Relaxed structures from a DFT study of an O vacancy holding one H in amorphous In-Ga oxide (In:Ga = 1:1)

They can include metastable forms and reference structures, such as a clean host or a free molecule. Learned potentials proposed many of the starting structures, and made any amorphous part.

A periodic cell (Ga36HIn36O107, charge +1), relaxed in r2SCAN:
180
Lattice="13.2129 0 0 0 13.2129 0 0 0 13.2129" pbc="T T T"
O 1.968 11.025 0.002
O 11.88 11.76 0.048
O 5.767 0.219 0.164
In 8.09 8.467 0.155
O 8.969 12.172 0.254
Ga 0.038 5.288 0.367
O 2.745 1.001 0.544
In 4.68 2.141 0.489
O 0.161 3.443 0.512
Ga 12.662 0.136 0.616
O 6.299 3.668 0.585
O 11.262 1.455 0.653
O 9.938 7.627 0.783
Ga 2.832 6.446 0.942
In 13.173 10.274 0.988
In 3.16 9.669 1.114
In 10.01 5.569 1.25
O 6.707 7.25 1.159
Ga 2.388 12.496 1.206
Ga 6.786 0.272 1.685
O 8.308 1.425 1.735
O 1.268 5.848 1.66
O 3.571 3.392 1.841
O 0.639 12.214 1.845
O 4.418 6.199 1.944
O 8.749 9.684 1.878
Ga 9.013 11.485 1.942
In 1.779 2.411 1.982
O 0.021 1.307 2.14
O 3.707 11.614 2.147
In 11.886 2.885 2.2
O 1.354 9.283 2.315
In 7.386 3.289 2.401
O 8.347 5.114 2.376
Ga 10.17 8.61 2.382
O 5.642 1.493 2.517
O 11.527 4.896 2.51
O 4.526 8.991 2.481
O 11.671 9.64 2.467
Ga 5.609 7.568 2.598
O 7.456 12.21 2.813
Ga 4.27 4.631 3.008
O 10.291 12.313 3.012
O 2.462 0.887 3.424
Ga 1.112 5.25 3.406
O 9.925 7.228 3.526
O 0.622 3.492 3.554
O 5.935 4.308 3.61
In 9.219 0.81 3.7
In 4.736 10.665 3.684
In 0.524 0.165 3.795
O 10.74 2.2 3.768
O 2.865 5.195 4.009
In 4.384 0.886 4.072
In 8.111 6.203 4.142
In 0.699 8.561 4.129
In 11.302 10.79 4.215
O 8.203 2.709 4.335
O 0.138 6.517 4.265
O 6.285 7.2 4.25
O 6.544 9.837 4.313
In 11.362 5.991 4.496
O 13.002 11.785 4.805
O 9.395 10.465 4.888
In 7.483 11.543 4.987
O 5.216 12.402 4.983
O 2.576 7.55 5.075
O 12.026 8.914 5.129
Ga 10.112 3.222 5.193
O 9.56 5.034 5.167
In 6.562 3.469 5.425
O 8.409 0.062 5.491
O 0.003 1.326 5.464
O 4.721 2.37 5.48
Ga 0.339 3.127 5.564
O 11.935 4.132 5.556
O 4.123 10.125 5.598
Ga 6.507 8.566 5.682
Ga 2.771 5.85 5.824
O 1.268 9.756 5.832
O 8.329 7.835 5.944
O 1.944 3.954 6.09
Ga 2.881 8.955 6.164
O 7.221 5.317 6.292
Ga 0.808 11.432 6.346
O 4.412 5.016 6.419
Ga 9.076 9.481 6.375
O 10.233 1.901 6.553
Ga 3.579 3.248 6.59
Ga 4.277 11.754 6.61
O 2.453 12.258 6.649
O 11.196 6.68 6.75
H 2.22 1.678 6.772
O 7.417 10.233 6.808
Ga 11.909 8.412 6.898
O 7.148 2.33 7.063
O 5.493 7.807 7.097
Ga 8.906 0.633 7.217
In 12.1 0.985 7.247
In 9.076 6.257 7.176
Ga 5.776 5.971 7.261
O 2.039 6.053 7.525
O 10.522 9.562 7.506
O 4.475 0.285 7.565
O 13.156 3.013 7.619
O 13.011 12.252 7.612
In 11.801 4.674 7.666
Ga 2.627 0.579 7.806
O 2.95 8.604 7.947
O 10.283 12.732 7.901
Ga 5.981 1.166 7.957
O 9.773 4.476 7.996
O 4.869 10.834 8.102
O 7.309 13.061 8.143
O 13.15 8.574 8.209
O 3.499 3.06 8.431
Ga 1.45 7.517 8.418
In 8.052 3.454 8.593
In 1.615 4.142 8.636
Ga 4.641 9.047 8.604
Ga 10.383 11.067 8.668
In 6.859 11.059 8.8
O 6.283 5.082 8.864
O 9.003 1.618 9.037
O 13.211 5.482 8.965
O 8.329 6.995 9.009
O 12.185 0.986 9.443
O 1.885 0.361 9.451
O 6.199 2.154 9.549
O 8.804 10.534 9.454
O 6.262 9.099 9.601
In 0.096 12.426 9.704
Ga 10.469 1 9.968
In 4.856 3.787 9.981
O 11.596 10.985 10.083
O 3.169 5.164 10.169
Ga 7.473 5.893 10.313
O 1.283 7.548 10.266
O 1.085 10.716 10.258
In 7.571 0.613 10.397
In 8.413 8.672 10.357
O 3.801 9.122 10.396
In 12.926 9.157 10.413
O 8.546 4.268 10.484
Ga 12.914 6.011 10.701
O 11.703 7.407 10.72
O 6.42 12.171 10.664
O 1.365 3.028 10.794
O 9.572 13.007 11.041
O 11.868 4.437 11.052
In 3.108 7.165 11.221
In 2.833 10.804 11.265
In 2.386 1.131 11.393
O 10.607 2.228 11.392
Ga 10.147 4.053 11.377
O 6.264 4.726 11.441
Ga 5.529 9.102 11.432
O 3.67 12.706 11.438
Ga 2.476 4.276 11.691
O 8.068 6.964 11.693
O 5.158 7.301 11.714
In 12.718 2.566 11.767
O 3.843 2.755 11.772
O 9.897 9.195 11.904
O 1.017 5.553 12.007
O 7.209 9.634 11.98
In 10.305 11.227 11.974
O 7.786 1.829 12.073
Ga 5.313 12.154 12.12
O 0.353 0.67 12.181
Ga 7.534 3.618 12.303
Ga 11.219 7.876 12.506
O 12.67 9.033 12.604
O 4.662 10.437 12.555
O 3.523 5.321 12.857
O 9.236 4.173 13.01
In 9.45 1.001 13.055
In 5.653 5.856 13.149
O 11.709 6.124 13.204
O 2.738 7.973 13.193

A periodic cell (Ga36HIn36O107, charge +1), relaxed in HSE06:
180
Lattice="13.2129 0 0 0 13.2129 0 0 0 13.2129" pbc="T T T"
O 1.976 10.999 0.013
O 11.893 11.795 0.041
O 5.767 0.244 0.145
O 11.764 6.23 0.126
In 8.07 8.465 0.137
O 8.994 12.155 0.254
Ga 0.063 5.318 0.382
In 4.661 2.146 0.496
Ga 12.675 0.164 0.617
O 2.754 1 0.579
O 0.163 3.478 0.566
O 6.302 3.635 0.588
O 11.256 1.473 0.671
O 9.895 7.627 0.764
Ga 2.857 6.425 0.94
In 13.148 10.301 0.999
O 6.687 7.247 1.123
In 3.099 9.639 1.169
Ga 2.396 12.484 1.185
In 10.012 5.581 1.258
Ga 6.748 0.271 1.694
O 1.303 5.845 1.676
O 8.28 1.408 1.755
O 3.561 3.397 1.849
O 0.647 12.233 1.827
O 8.714 9.668 1.871
Ga 8.965 11.469 1.939
In 1.789 2.402 2.015
O 4.426 6.191 1.957
O 0.024 1.315 2.154
In 11.895 2.884 2.231
O 3.672 11.58 2.155
O 1.3 9.286 2.332
In 7.378 3.293 2.406
O 8.341 5.11 2.369
Ga 10.143 8.607 2.364
O 11.62 9.668 2.444
O 5.605 1.476 2.523
O 11.469 4.862 2.54
O 4.534 8.993 2.474
Ga 5.611 7.564 2.577
O 7.388 12.163 2.777
Ga 4.271 4.63 3.016
O 10.225 12.3 3.026
Ga 1.132 5.248 3.418
O 2.462 0.913 3.476
O 9.936 7.217 3.506
O 0.628 3.496 3.567
O 5.925 4.276 3.621
In 9.21 0.817 3.696
In 4.752 10.675 3.668
In 0.537 0.167 3.791
O 10.728 2.187 3.771
O 2.875 5.19 4.032
In 4.383 0.91 4.107
In 8.132 6.198 4.127
In 0.687 8.544 4.146
O 0.121 6.51 4.24
O 6.328 7.207 4.212
In 11.293 10.791 4.202
O 8.2 2.716 4.33
O 6.532 9.841 4.335
In 11.359 5.966 4.48
O 13.013 11.771 4.757
O 9.404 10.451 4.888
In 7.504 11.524 4.974
O 5.196 12.409 4.97
O 2.547 7.534 5.09
O 12.031 8.927 5.132
Ga 10.109 3.215 5.19
O 9.557 5.03 5.164
In 6.582 3.468 5.433
O 8.366 0.068 5.459
O 13.199 1.314 5.456
O 4.734 2.389 5.51
O 11.928 4.119 5.549
Ga 0.338 3.112 5.58
O 4.088 10.145 5.56
Ga 6.53 8.543 5.668
O 1.267 9.742 5.832
Ga 2.747 5.842 5.851
O 8.342 7.829 5.94
O 1.949 3.939 6.094
Ga 2.888 8.954 6.142
O 7.213 5.319 6.287
Ga 0.822 11.428 6.3
Ga 9.081 9.475 6.375
O 10.213 1.881 6.542
O 4.385 5.046 6.469
Ga 3.589 3.269 6.612
Ga 4.275 11.759 6.585
O 2.455 12.258 6.648
O 11.201 6.668 6.74
H 2.211 1.679 6.785
O 7.44 10.245 6.802
Ga 11.907 8.402 6.894
O 7.144 2.348 7.083
O 5.516 7.81 7.083
Ga 8.908 0.589 7.193
In 12.067 0.948 7.21
In 9.078 6.25 7.169
Ga 5.785 5.976 7.269
O 1.94 6.037 7.521
O 10.516 9.529 7.51
O 4.482 0.291 7.567
O 13.147 3.009 7.599
In 11.803 4.673 7.64
O 13.012 12.23 7.555
Ga 2.635 0.572 7.807
O 10.273 12.654 7.779
O 2.977 8.569 7.918
Ga 5.99 1.167 7.971
O 9.78 4.468 7.97
O 4.886 10.834 8.064
O 7.318 13.066 8.133
O 13.143 8.556 8.213
O 3.485 3.081 8.449
Ga 1.462 7.538 8.414
In 8.099 3.419 8.597
In 1.588 4.118 8.64
Ga 4.642 9.065 8.596
Ga 10.374 11.049 8.65
In 6.864 11.068 8.782
O 6.293 5.093 8.873
O 9.034 1.581 9.043
O 13.163 5.385 9.024
O 8.356 7.002 8.995
O 1.873 0.354 9.445
O 12.163 0.906 9.37
O 8.796 10.53 9.44
O 6.215 2.155 9.56
O 6.253 9.122 9.591
In 0.107 12.383 9.619
Ga 10.502 1.022 10.009
In 4.873 3.797 9.978
O 11.6 10.975 10.052
O 3.2 5.18 10.179
Ga 7.506 5.883 10.288
O 1.286 7.535 10.257
O 1.085 10.712 10.271
In 7.604 0.617 10.403
In 8.409 8.68 10.352
O 3.783 9.132 10.378
In 12.925 9.159 10.417
O 8.582 4.271 10.46
O 6.416 12.211 10.639
Ga 12.939 6.019 10.724
O 1.362 3.047 10.807
O 11.735 7.412 10.759
O 9.608 13.014 11.062
O 11.876 4.506 11.241
In 3.108 7.181 11.222
In 2.83 10.805 11.282
In 2.366 1.144 11.378
O 10.678 2.256 11.383
Ga 10.151 4.054 11.395
O 6.297 4.715 11.447
Ga 5.524 9.121 11.416
O 3.635 12.719 11.447
Ga 2.506 4.284 11.682
O 8.048 6.98 11.659
O 5.139 7.325 11.706
O 3.836 2.751 11.771
In 12.747 2.632 11.854
O 9.905 9.209 11.891
O 1.05 5.562 12.027
O 7.211 9.628 11.965
In 10.338 11.227 11.975
O 7.862 1.838 12.062
Ga 5.301 12.189 12.09
O 0.371 0.745 12.226
Ga 7.541 3.609 12.33
Ga 11.229 7.903 12.527
O 4.672 10.47 12.503
O 12.653 9.091 12.602
O 3.557 5.312 12.861
O 9.23 4.207 13.009
In 9.46 0.97 13.091
In 5.658 5.871 13.108
O 2.751 7.961 13.209

A periodic cell (Ga36HIn36O107, charge +1), relaxed in r2SCAN:
180
Lattice="13.2129 0 0 0 13.2129 0 0 0 13.2129" pbc="T T T"
O 13.002 3.229 0.108
O 2.709 7.912 0.065
O 1.968 11.041 0.087
O 5.803 0.206 0.206
In 8.146 8.406 0.155
Ga 12.972 5.053 0.277
O 8.932 12.081 0.265
In 4.671 2.105 0.495
O 2.758 0.941 0.634
O 6.289 3.638 0.567
Ga 12.632 13.182 0.559
O 10.101 7.543 0.74
O 11.136 1.068 0.84
Ga 2.784 6.261 0.852
In 13.199 10.159 0.916
O 6.736 7.186 1.15
In 3.196 9.646 1.127
In 9.99 5.513 1.267
O 1.211 5.573 1.442
Ga 2.343 12.502 1.498
O 3.467 3.52 1.59
Ga 6.741 0.216 1.777
O 8.266 1.373 1.772
O 8.848 9.601 1.849
In 11.855 2.754 1.924
O 11.84 4.852 1.946
O 4.4 6.059 1.86
O 0.483 12.174 1.873
Ga 8.977 11.432 1.967
O 0.162 1.384 2.101
O 3.777 11.53 2.133
Ga 10.298 8.551 2.326
O 1.378 9.345 2.32
In 1.985 2.328 2.369
In 7.324 3.267 2.401
O 8.356 5.065 2.4
O 4.614 8.962 2.446
O 11.764 9.602 2.529
O 5.595 1.472 2.551
Ga 5.569 7.461 2.558
O 7.377 12.069 2.806
O 10.258 12.284 3.035
Ga 4.16 4.438 3.067
O 2.434 0.417 3.333
Ga 0.956 5.262 3.255
O 10.03 7.137 3.437
In 9.341 0.883 3.697
O 10.838 2.341 3.693
O 0.652 3.511 3.677
O 5.884 4.243 3.685
In 4.637 10.606 3.745
In 0.324 0.171 3.785
O 2.736 5.369 3.939
O 0.037 6.648 3.93
In 4.338 0.927 4.15
In 8.187 6.219 4.104
In 0.704 8.65 4.126
O 3.501 2.843 4.182
O 6.353 7.186 4.194
In 11.261 10.755 4.23
O 8.296 2.757 4.271
O 6.411 9.873 4.483
O 2.773 7.994 4.772
O 9.349 10.4 4.828
In 11.439 6.345 4.861
O 12.857 11.841 4.936
In 7.466 11.574 5.006
O 5.22 12.522 5.082
Ga 10.271 3.339 5.193
O 9.636 5.136 5.182
O 11.969 8.74 5.176
O 8.441 0.087 5.423
O 0.045 1.326 5.522
In 6.757 3.445 5.465
Ga 0.293 3.152 5.585
Ga 2.748 6.315 5.553
O 3.764 10.425 5.588
O 11.989 4.279 5.668
Ga 6.553 8.48 5.658
Ga 3.588 3.529 5.902
O 8.379 7.862 5.936
O 1.071 9.83 6.011
Ga 2.734 9.094 6.244
O 5.032 2.436 6.313
O 7.181 5.339 6.297
O 4.182 5.293 6.357
Ga 9.097 9.531 6.398
O 10.287 1.921 6.453
O 1.882 3.727 6.458
Ga 0.738 11.569 6.463
O 1.323 6.612 6.613
Ga 4.215 11.88 6.659
O 2.353 12.509 6.754
O 7.5 10.329 6.854
O 7.504 2.284 7.046
O 11.175 6.76 6.984
Ga 11.956 8.498 7.021
O 5.562 7.815 7.093
Ga 8.858 0.76 7.156
Ga 5.718 5.969 7.249
In 9.04 6.277 7.202
In 12.02 0.941 7.3
O 10.563 9.688 7.492
Ga 5.926 1.334 7.71
O 12.941 2.879 7.731
O 4.477 0.202 7.817
O 12.97 12.304 7.802
O 9.72 4.471 7.91
In 11.769 4.644 7.928
O 3.018 8.346 7.894
O 10.241 12.811 7.857
O 4.844 10.78 8.027
H 2.672 2.097 8.119
O 7.231 13.148 8.097
Ga 2.677 0.476 8.18
Ga 1.338 7.303 8.295
O 13.182 8.6 8.323
In 1.515 3.655 8.602
Ga 4.631 9.027 8.591
In 8.083 3.485 8.678
Ga 10.361 11.167 8.679
O 0.361 5.478 8.784
In 6.823 11.121 8.759
O 6.243 5.105 8.869
O 8.309 7.03 9.019
O 9.002 1.653 9.093
O 6.154 2.241 9.394
O 8.788 10.609 9.476
O 12.121 1.019 9.641
O 6.255 9.139 9.599
O 1.847 0.146 9.736
O 3.123 4.642 9.771
In 13.197 12.4 9.97
Ga 10.386 1.115 10.122
In 4.972 3.774 10.143
O 11.539 10.985 10.118
O 1.384 7.408 10.194
In 7.485 0.624 10.288
O 11.769 4.358 10.304
Ga 7.523 5.916 10.333
In 8.382 8.723 10.333
In 12.986 9.079 10.436
O 3.793 9.207 10.389
O 1.052 10.672 10.404
O 8.629 4.343 10.549
Ga 12.964 5.9 10.527
O 11.771 7.328 10.544
O 1.373 2.834 10.686
O 6.442 12.141 10.681
O 9.524 13.034 11.094
In 3.112 7.337 11.283
In 2.831 10.883 11.334
In 12.683 2.397 11.421
Ga 5.559 9.148 11.426
Ga 2.402 4.209 11.523
Ga 10.31 4.28 11.494
O 6.317 4.747 11.464
O 3.773 12.72 11.469
In 2.365 1.018 11.641
O 10.566 2.337 11.559
O 8.118 6.975 11.707
O 5.178 7.336 11.686
O 3.817 2.725 11.79
O 9.914 9.112 11.838
O 0.867 5.336 11.914
O 7.713 1.812 12
O 7.246 9.622 12.011
In 10.221 11.182 11.951
O 0.286 0.486 12.122
Ga 5.377 12.13 12.176
Ga 7.597 3.601 12.312
Ga 11.167 7.718 12.317
O 3.469 5.423 12.515
O 11.358 5.708 12.624
O 12.697 8.754 12.616
O 4.684 10.418 12.58
In 9.343 0.941 13.064
O 9.216 4.105 13.082
In 5.634 5.853 13.14
O 11.901 11.566 13.15

A periodic cell (Ga36HIn36O107, charge +1), relaxed in HSE06:
180
Lattice="13.2129 0 0 0 13.2129 0 0 0 13.2129" pbc="T T T"
O 13.024 3.22 0.125
O 2.714 7.898 0.1
In 8.136 8.392 0.138
O 1.971 11.008 0.117
O 5.796 0.205 0.189
Ga 12.975 5.042 0.28
O 8.936 12.049 0.265
In 4.659 2.096 0.489
Ga 12.62 13.178 0.547
O 2.744 0.928 0.626
O 6.286 3.608 0.564
O 10.081 7.533 0.742
O 11.125 1.072 0.812
Ga 2.787 6.232 0.854
In 13.164 10.162 0.93
O 6.72 7.169 1.109
In 9.989 5.504 1.234
In 3.144 9.617 1.198
O 1.212 5.558 1.451
Ga 2.325 12.487 1.482
O 3.462 3.484 1.635
Ga 6.725 0.204 1.764
O 8.247 1.35 1.768
O 8.806 9.58 1.841
In 11.814 2.743 1.906
O 11.814 4.822 1.927
O 4.399 6.033 1.853
O 0.469 12.185 1.859
Ga 8.94 11.412 1.969
O 0.111 1.385 2.12
O 3.726 11.508 2.18
In 1.93 2.319 2.299
Ga 10.255 8.545 2.332
O 1.32 9.335 2.341
In 7.296 3.258 2.402
O 8.374 5.031 2.376
O 5.56 1.451 2.513
Ga 5.564 7.438 2.519
O 4.622 8.954 2.46
O 11.7 9.624 2.507
O 7.329 12.04 2.793
O 10.199 12.288 3.042
Ga 4.156 4.4 3.108
O 2.394 0.449 3.302
Ga 0.98 5.256 3.269
O 10.023 7.137 3.456
In 9.309 0.898 3.698
O 10.8 2.35 3.683
O 0.696 3.504 3.683
O 5.888 4.241 3.696
In 4.672 10.605 3.749
In 0.313 0.186 3.788
O 0.038 6.628 3.94
O 2.75 5.366 3.958
In 4.292 0.891 4.069
In 8.212 6.163 4.078
O 6.405 7.167 4.13
O 8.217 2.717 4.242
In 0.705 8.629 4.155
In 11.254 10.77 4.206
O 3.572 2.822 4.268
O 6.406 9.874 4.557
O 2.758 8 4.782
O 9.36 10.366 4.797
In 11.439 6.347 4.859
O 12.855 11.843 4.908
In 7.504 11.565 5.004
O 5.195 12.546 5.046
Ga 10.34 3.335 5.213
O 9.657 5.107 5.165
O 11.99 8.744 5.171
O 8.453 0.081 5.421
O 0.034 1.333 5.522
In 6.764 3.45 5.489
Ga 0.326 3.149 5.583
Ga 2.759 6.327 5.568
Ga 6.551 8.393 5.602
O 3.748 10.453 5.562
O 12.021 4.276 5.671
Ga 3.61 3.546 5.965
O 8.372 7.88 5.959
O 1.073 9.843 6.013
Ga 2.74 9.122 6.236
O 7.194 5.351 6.296
O 4.181 5.331 6.368
Ga 9.096 9.546 6.393
Ga 0.743 11.583 6.438
O 10.302 1.919 6.457
O 5.085 2.61 6.509
O 1.889 3.723 6.483
O 1.345 6.622 6.634
Ga 4.224 11.902 6.633
O 2.356 12.513 6.748
O 7.605 10.478 6.883
O 11.171 6.769 6.96
Ga 11.957 8.505 7.016
O 7.547 2.282 7.056
O 5.575 7.811 7.064
Ga 8.863 0.746 7.157
In 9.043 6.293 7.203
In 12.021 0.952 7.31
Ga 5.726 5.972 7.258
O 10.568 9.695 7.479
Ga 5.94 1.369 7.747
O 12.934 2.881 7.747
O 4.481 0.237 7.772
O 12.979 12.323 7.773
O 9.744 4.497 7.898
In 11.786 4.651 7.932
O 3.03 8.383 7.885
O 10.246 12.806 7.857
O 4.874 10.805 7.993
H 2.654 2.095 8.109
O 7.237 13.18 8.129
Ga 2.684 0.474 8.171
Ga 1.35 7.326 8.301
O 13.175 8.597 8.328
In 1.502 3.644 8.615
Ga 4.622 9.075 8.595
In 8.145 3.466 8.669
Ga 10.349 11.161 8.677
O 0.364 5.473 8.795
In 6.84 11.145 8.761
O 6.247 5.134 8.883
O 8.329 7.043 9.014
O 9.034 1.644 9.114
O 6.186 2.256 9.426
O 8.793 10.603 9.502
O 6.241 9.165 9.592
O 1.849 0.144 9.724
O 12.134 0.995 9.653
O 3.134 4.591 9.76
In 13.21 12.383 9.922
Ga 10.408 1.103 10.146
In 4.991 3.78 10.133
O 11.546 10.985 10.102
O 1.405 7.413 10.192
In 7.505 0.635 10.293
O 11.759 4.38 10.298
Ga 7.53 5.91 10.305
In 8.373 8.723 10.333
In 12.989 9.083 10.438
O 3.78 9.23 10.392
O 1.046 10.675 10.439
O 8.629 4.346 10.518
Ga 12.961 5.895 10.534
O 11.798 7.34 10.561
O 1.363 2.829 10.691
O 6.443 12.169 10.671
O 9.543 13.027 11.115
In 3.099 7.375 11.311
In 12.695 2.383 11.447
Ga 5.553 9.16 11.422
In 2.823 10.875 11.372
Ga 2.41 4.203 11.508
Ga 10.305 4.271 11.465
O 6.322 4.735 11.471
O 3.749 12.711 11.473
In 2.361 1.016 11.626
O 10.596 2.346 11.553
O 8.086 6.983 11.678
O 5.148 7.353 11.684
O 3.806 2.719 11.798
O 9.914 9.103 11.84
O 0.871 5.322 11.91
In 10.23 11.165 11.944
O 7.753 1.808 12.002
O 7.244 9.606 12.004
O 0.298 0.497 12.142
Ga 5.369 12.137 12.154
Ga 7.591 3.591 12.321
Ga 11.177 7.724 12.327
O 3.466 5.423 12.507
O 11.383 5.724 12.629
O 12.691 8.773 12.622
O 4.691 10.432 12.567
O 9.214 4.137 13.038
In 9.327 0.893 13.077
In 5.617 5.859 13.105
O 11.892 11.565 13.147

A periodic cell (Ga36HIn36O107, net moment 1 μB), relaxed in r2SCAN:
180
Lattice="13.2129 0 0 0 13.2129 0 0 0 13.2129" pbc="T T T"
In 5.686 5.806 0.006
O 1.99 11.048 0.09
Ga 13.056 5.05 0.21
In 8.193 8.352 0.193
O 5.822 0.188 0.274
O 8.991 12.084 0.33
Ga 12.689 0.022 0.584
In 4.704 2.068 0.586
O 2.804 0.89 0.704
O 6.328 3.564 0.679
Ga 2.775 6.379 0.697
O 10.197 7.506 0.748
O 11.233 1.192 0.883
In 0.035 10.17 0.891
In 3.248 9.604 1.076
In 10.04 5.458 1.214
O 6.879 7.068 1.267
O 1.24 5.689 1.411
Ga 2.394 12.457 1.517
O 3.477 3.531 1.586
O 11.936 4.695 1.736
O 4.373 6.095 1.797
Ga 6.741 0.184 1.861
O 8.282 1.324 1.905
O 8.936 9.57 1.865
O 0.533 12.161 1.91
Ga 8.965 11.406 2.025
O 0.225 1.365 2.101
O 3.827 11.495 2.098
In 11.926 2.718 2.208
O 1.414 9.264 2.245
Ga 10.398 8.529 2.316
In 2.045 2.301 2.404
O 8.503 4.931 2.442
O 4.71 8.985 2.39
In 7.321 3.223 2.535
Ga 5.576 7.446 2.523
O 5.607 1.445 2.648
O 11.859 9.582 2.593
O 7.319 11.969 2.836
Ga 4.143 4.476 3.056
O 10.236 12.291 3.086
Ga 0.98 5.3 3.208
O 2.5 0.401 3.417
O 10.098 7.095 3.401
O 0.567 3.542 3.608
O 5.852 4.272 3.714
In 4.763 10.644 3.687
In 0.42 0.099 3.808
In 9.324 0.876 3.822
O 10.71 2.413 3.794
O 2.72 5.383 3.94
O 13.189 6.622 3.901
In 8.224 6.269 3.972
O 6.357 7.112 4.144
In 0.656 8.619 4.055
O 3.451 2.872 4.157
In 4.391 0.987 4.322
In 11.241 10.744 4.27
O 8.211 2.811 4.459
O 6.426 9.831 4.574
O 2.804 7.993 4.705
O 9.33 10.361 4.816
In 11.403 6.382 4.956
O 12.768 11.895 4.998
In 7.444 11.562 5.101
O 11.912 8.666 5.23
O 5.308 12.54 5.159
Ga 10.062 3.393 5.299
O 9.48 5.22 5.263
O 13.164 1.345 5.435
O 3.714 10.556 5.433
O 8.412 0.081 5.488
Ga 0.144 3.172 5.532
In 6.644 3.611 5.618
O 11.859 4.317 5.64
Ga 2.768 6.35 5.563
Ga 6.494 8.329 5.604
O 1.046 9.856 5.818
Ga 3.503 3.549 5.889
O 8.334 7.867 5.937
Ga 2.751 9.195 6.088
O 4.929 2.38 6.271
O 1.757 3.725 6.374
O 4.098 5.26 6.405
Ga 9.066 9.52 6.408
O 10.196 1.901 6.47
Ga 0.724 11.528 6.465
O 6.92 5.432 6.567
O 1.354 6.717 6.619
Ga 4.257 11.813 6.698
O 2.35 12.438 6.795
O 5.455 7.866 7.004
O 7.635 10.496 6.958
O 7.4 2.294 7.122
O 11.091 6.742 7.076
Ga 11.883 8.466 7.087
Ga 8.8 0.757 7.231
In 11.947 0.893 7.237
In 8.856 6.24 7.228
O 10.517 9.682 7.529
O 12.781 2.85 7.635
Ga 5.422 6.064 7.679
Ga 5.895 1.312 7.812
O 2.861 8.795 7.84
O 12.979 12.315 7.793
O 4.458 0.166 7.864
O 9.631 4.416 7.868
O 10.228 12.805 7.877
H 2.543 2.047 7.973
In 11.669 4.67 7.974
O 4.9 10.669 7.995
Ga 2.654 0.436 8.18
Ga 1.469 7.568 8.217
O 7.228 13.149 8.185
O 13.17 8.715 8.301
In 1.35 3.558 8.464
Ga 4.632 8.806 8.601
O 0.358 5.403 8.687
Ga 10.324 11.161 8.714
In 8.016 3.472 8.769
In 6.798 11.088 8.829
O 6.388 4.959 9.064
O 4.316 6.816 9.054
O 8.322 7.011 9.098
O 9.02 1.659 9.164
O 6.12 2.148 9.534
O 12.157 1.032 9.639
O 8.804 10.65 9.615
O 6.312 9.124 9.659
O 1.829 0.225 9.765
In 13.208 12.397 9.944
O 1.424 7.404 10.085
O 11.555 10.999 10.126
Ga 10.431 1.154 10.182
In 4.921 3.749 10.261
O 11.823 4.366 10.283
In 7.52 0.598 10.364
Ga 7.557 5.871 10.422
Ga 13.081 5.964 10.407
In 8.385 8.716 10.377
In 13.025 9.088 10.435
O 3.862 9.207 10.432
O 1.072 10.697 10.425
O 1.5 3.048 10.506
O 11.813 7.333 10.518
O 8.69 4.314 10.622
O 6.483 12.116 10.766
In 3.334 7.182 10.993
O 9.603 13.072 11.179
In 12.822 2.435 11.3
In 2.87 10.799 11.347
Ga 10.364 4.271 11.503
Ga 5.593 9.13 11.478
O 3.803 12.656 11.47
O 10.735 2.36 11.613
O 6.354 4.674 11.601
In 2.42 0.936 11.702
O 8.217 6.924 11.778
O 3.703 2.673 11.94
O 0.86 5.54 11.9
O 5.276 7.341 11.88
O 9.947 9.102 11.865
Ga 2.138 4.02 12.045
In 10.245 11.178 11.968
O 0.335 0.551 12.14
O 7.79 1.765 12.093
O 7.284 9.595 12.095
Ga 5.398 12.106 12.238
Ga 11.197 7.698 12.284
Ga 7.641 3.55 12.41
O 3.43 5.358 12.425
O 11.36 5.648 12.597
O 12.698 8.778 12.603
O 4.727 10.404 12.643
O 0.634 3.312 13.092
O 9.28 4 13.13
O 2.766 7.97 13.066
In 9.414 0.942 13.169
O 11.941 11.622 13.178
